Relaxed crystal structures

Cu5ZnO8 (I-4m2), relaxed in r2SCAN+U:
{"group": "I-4m2", "cell": {"a": 5.917, "c": 8.018}, "sites": [["Cu", "2a", 0, 0, 0], ["Cu", "8i", 0.2501, 0, 0.3764], ["Zn", "2c", 0, 0.5, 0.25], ["O", "8i", 0.2239, 0, 0.619], ["O", "8i", 0.2772, 0, 0.1287]]}

Cu3CoRh2O6 (P-3m1), relaxed in r2SCAN+U:
{"group": "P-3m1", "cell": {"a": 2.988, "c": 17.208}, "sites": [["Co", "1a", 0, 0, 0], ["Rh", "2d", "2/3", "1/3", 0.3303], ["Cu", "2d", "1/3", "2/3", 0.1606], ["Cu", "1b", 0, 0, 0.5], ["O", "2d", "1/3", "2/3", 0.0534], ["O", "2d", "1/3", "2/3", 0.2683], ["O", "2c", 0, 0, 0.3923]]}

Cu2Pt2O3 (I41/amd), relaxed in r2SCAN+U:
{"group": "I4_1/amd", "origin": 2, "cell": {"a": 6.135, "c": 10.045}, "sites": [["Cu", "8c", 0, 0, 0], ["Pt", "8d", 0, 0, 0.5], ["O", "8e", 0, 0.25, 0.1135], ["O", "4b", 0, 0.25, 0.375]]}

CuRhO2 (R-3m), relaxed in HSE06:
{"group": "R-3m", "cell": {"a": 3.081, "c": 17.001}, "sites": [["Cu", "3a", 0, 0, 0], ["Rh", "3b", 0, 0, 0.5], ["O", "6c", 0, 0, 0.1083]]}
